Relaxed structures from a DFT study of one Sr atom on free-standing graphene with a single C vacancy whose 3 rim atoms are replaced by N

They can include metastable forms and reference structures, such as a clean host or a free molecule. Learned potentials proposed many of the starting structures, and made any amorphous part.

A slab (C68N3Sr), relaxed in r2SCAN+rVV10:
72
Lattice="14.7285 0 0 -7.3642 12.7552 0 0 0 14" pbc="T T F"
C -0.001 5.677 5.934
C -1.231 6.38 5.925
C 1.229 6.38 5.927
C -1.229 7.794 5.911
C 1.227 7.794 5.919
C -2.456 8.5 5.937
C -0.002 8.504 5.909
C -0.001 9.921 5.923
C -1.226 10.63 5.937
C 4.915 0.001 6.01
C 7.363 0.003 5.981
C 9.811 0.001 6.038
C 4.899 1.417 6.049
C 7.363 1.418 6.013
C 6.13 2.127 6.029
C 8.595 2.126 6.04
C 3.676 3.535 6.046
C 6.135 3.543 6.041
C 8.591 3.542 6.048
C -1.231 3.563 6.041
C 1.229 3.565 6.035
C 4.906 4.247 6.031
C 9.819 4.247 6.04
C -0.001 4.268 5.995
C 2.457 4.257 6.004
C 7.362 4.252 6.048
C 12.268 4.257 6.01
C -2.458 5.671 5.96
C 2.456 5.672 5.96
C 4.91 5.668 6.022
C 9.816 5.668 6.023
C 3.682 6.377 5.986
C 11.042 6.376 5.981
C -3.683 7.792 5.975
C 3.679 7.792 5.992
C 2.453 8.5 5.956
C 9.82 8.497 6.037
C -2.447 9.915 5.951
C 2.446 9.916 5.979
C -3.67 10.621 6.015
C 1.223 10.63 5.954
C -3.664 12.037 6.046
C -1.226 12.047 5.966
C 1.223 12.047 5.983
C 9.826 1.416 6.07
C 3.656 2.113 6.104
C 11.069 2.112 6.123
C 11.05 3.535 6.059
C 7.362 5.67 6.061
C 6.138 6.382 6.058
C 8.586 6.382 6.056
C 6.14 7.803 6.097
C 8.586 7.802 6.088
C 4.905 8.498 6.058
C -4.893 9.908 6.065
C 4.89 9.907 6.098
C 3.666 10.62 6.052
C 3.661 12.038 6.084
C 2.418 1.399 6.207
C 12.307 1.398 6.225
C -1.193 2.158 6.197
C 1.19 2.157 6.188
C 7.362 8.531 6.155
C -6.092 10.645 6.22
C 6.09 10.645 6.241
C -4.901 12.707 6.196
C 4.898 12.708 6.226
N 0 1.539 6.34
C 7.362 9.961 6.255
N -6.03 11.986 6.352
N 6.031 11.987 6.376
Sr 0.01 0.021 8.091

A slab (C68N3Sr), relaxed in r2SCAN+rVV10:
72
Lattice="14.7285 0 0 -7.3642 12.7552 0 0 0 14" pbc="T T F"
Sr -0.007 0.011 5.903
N -0.005 1.534 7.649
N -6.035 11.982 7.636
N 6.025 11.983 7.631
C 2.413 1.395 7.772
C 12.302 1.394 7.769
C -1.198 2.155 7.786
C 1.186 2.154 7.791
C 7.357 8.528 7.849
C 7.356 9.958 7.752
C -6.097 10.642 7.774
C 6.085 10.641 7.776
C -4.906 12.704 7.788
C 4.893 12.705 7.786
C 4.895 1.414 7.933
C 9.822 1.414 7.929
C 3.652 2.11 7.874
C 8.59 2.123 7.948
C 11.064 2.109 7.865
C 3.671 3.532 7.932
C 6.13 3.54 7.938
C 8.586 3.54 7.928
C 11.045 3.533 7.913
C -1.236 3.561 7.929
C 1.224 3.563 7.939
C 7.357 4.249 7.93
C 9.815 4.244 7.931
C 7.358 5.667 7.922
C 9.812 5.665 7.949
C 6.134 6.379 7.939
C 8.582 6.379 7.925
C 6.135 7.8 7.914
C 8.582 7.799 7.903
C -4.898 9.905 7.925
C 4.886 9.905 7.935
C -3.669 12.034 7.941
C 3.658 12.035 7.944
C 7.358 0 8.025
C 7.358 1.416 7.979
C 6.125 2.124 7.954
C 4.901 4.244 7.951
C -0.006 4.266 7.975
C 2.452 4.254 7.975
C 12.263 4.254 7.955
C -2.463 5.669 8.006
C -0.006 5.675 8.041
C 2.451 5.669 8.031
C 4.905 5.665 7.973
C -1.236 6.377 8.049
C 3.678 6.374 8.018
C 11.038 6.374 7.989
C -3.687 7.789 8.004
C 3.675 7.789 8.031
C -2.46 8.497 8.048
C 4.901 8.495 7.969
C 9.816 8.494 7.951
C -2.452 9.912 8.041
C -3.675 10.618 7.974
C 3.662 10.618 7.986
C -1.231 12.044 8.035
C 1.219 12.044 8.039
C -2.454 12.753 7.979
C 2.442 12.754 7.982
C 1.224 6.377 8.065
C -1.233 7.791 8.075
C 1.222 7.791 8.091
C -0.006 8.501 8.097
C 2.448 8.497 8.071
C -0.005 9.918 8.093
C 2.442 9.914 8.058
C -1.231 10.627 8.067
C 1.218 10.627 8.075
